Computed properties of Al4SeS3Te2 (Cm)

This crystal was modelled from Al2Se2Te (I41md; itself a constructed crystal) by replacing 75% of the Se by S in an ordered pattern.

Method
r2SCAN: meta-GGA DFT (VASP), gave the structure
HSE06: hybrid DFT (VASP), relaxed for itself
PBEsol: plane-wave DFT (VASP), relaxed for itself

Computing times, on virtual CPUs of a shared Intel Xeon server
Method | k-points | One run
r2SCAN (VASP) | 5×5×5 | 4 min on 2 CPUs
PBEsol (VASP) | 5×5×5 | 1.8 min on 1 CPU
MS0 (VASP) | 5×5×5 | 3.5 min on 2 CPUs
B1WC (VASP) | 2×2×2 | 1.7 min on 4 CPUs
HSE06 (VASP) | 2×2×2 | 86 s on 4 CPUs
One run is the wall time to compute the 10-atom cell from scratch, at fixed geometry with those k-points, plus any analysis of its bands, orbitals and charges, which differs between methods. Semilocal runs correct the energies, forces and stresses of B1WC (VASP) and HSE06 (VASP) for a coarse k-mesh, and a single run's time leaves them out.

Spin-orbit coupling is left out of the properties listed below, though the crystal holds Te. The formation energy's elemental references include the S8 molecule. The HSE06 k-mesh is coarse, which can put its gap about 0.05 eV off.

Structure
data_Al4SeS3Te2
_symmetry_space_group_name_H-M 'Cm'
_symmetry_Int_Tables_number 8
_cell_length_a 12.426
_cell_length_b 7.167
_cell_length_c 7.15
_cell_angle_alpha 90
_cell_angle_beta 123.79
_cell_angle_gamma 90
loop_
_atom_site_label
_atom_site_fract_x
_atom_site_fract_y
_atom_site_fract_z
Al1 0.003 0.2196 0.0046
Al2 0.7509 0 0.0353
Al3 0.75 0 0.4669
S1 0.2216 0.2635 0.2233
S2 0.9699 0 0.2047
Se1 0.9821 0 0.7258
Te1 0.598 0 0.6038
Te2 0.3487 0 0.8562

Properties
Property | Method and value
Band gap (eV) | r2SCAN gives 3.08, HSE06 gives 3.53, PBEsol gives 2.51
Formation energy (eV/atom) | r2SCAN gives −1.002, HSE06 gives −0.970, PBEsol gives −0.813
Volume per atom (Å³) | r2SCAN gives 26.46, HSE06 gives 26.44, PBEsol gives 25.61
Bulk modulus (GPa) | r2SCAN gives 30, PBEsol gives 27
Harmonic-mean hole mass (m_e) | r2SCAN gives 1.73, HSE06 gives 1.71
Shear modulus (GPa) | r2SCAN gives 22, PBEsol gives 19

In r2SCAN the gap is indirect; the valence edge is mainly Te p; the conduction edge is mainly Al p and Te s.

Stability
At 0 K, PBEsol finds no imaginary vibration at the zone centre.